Computed properties of Re3Bi2S3 (P-62m)

Re3Bi2S3 was modelled from Re3P2S3 (P-62m; itself a randomly generated crystal) by replacing P by Bi.

Structure relaxed by PBEsol in the program VASP. Also run on that structure: r2SCAN (GPAW). Relaxed separately: the machine-learned potential PET-OMAD-S.

Computing times, on virtual CPUs of a shared server
Method | k-points | One run
PBEsol (VASP) | 6×6×13 | not given
r2SCAN (GPAW) | 6×6×13 | 2.4 min on 8 CPUs
PET-OMAD-S | n/a | under 1 s on 1 CPU
One run is the wall time to compute the 8-atom cell from scratch, at fixed geometry with those k-points, plus any analysis of its bands, orbitals and charges, which differs between methods.

A machine-learned potential finds that this structure, once disturbed, distorts and gains at least 293 meV per atom. The density of states is a broadened average over interpolated bands, and can be 20% or more from the value at the Fermi level itself. The formation energy's elemental references include the S8 molecule.

Method | Formation energy (eV/atom) | Volume per atom (Å³) | Bulk modulus (GPa) | Density of states at E_F (states/eV per atom)
PBEsol | 0.550 | 19.16 | n/a | 0.87
PET-OMAD-S | 0.480 | 19.04 | 108 | n/a
r2SCAN | n/a | n/a | n/a | 0.79

It has no band gap in PBEsol, and the states at the Fermi level are mainly Re d. PBE in the program GPAW has no result, as it relaxes the crystal to another structure. Local-orbital PBE in the program CP2K has no result, as it relaxes the crystal to another structure.

At 0 K, PET-OMAD-S finds a vibration that is very soft or unstable. In PBEsol it is unstable against its elements.

{"space_group": "P-62m (No. 189)", "abc_angstrom": [7.078, 7.078, 3.534], "angles": [90, 90, 120], "sites": [["Bi", "2c", 0.3333, 0.6667, 0], ["S", "3g", 0, 0.2795, 0.5], ["Re", "3g", 0, 0.6294, 0.5]]}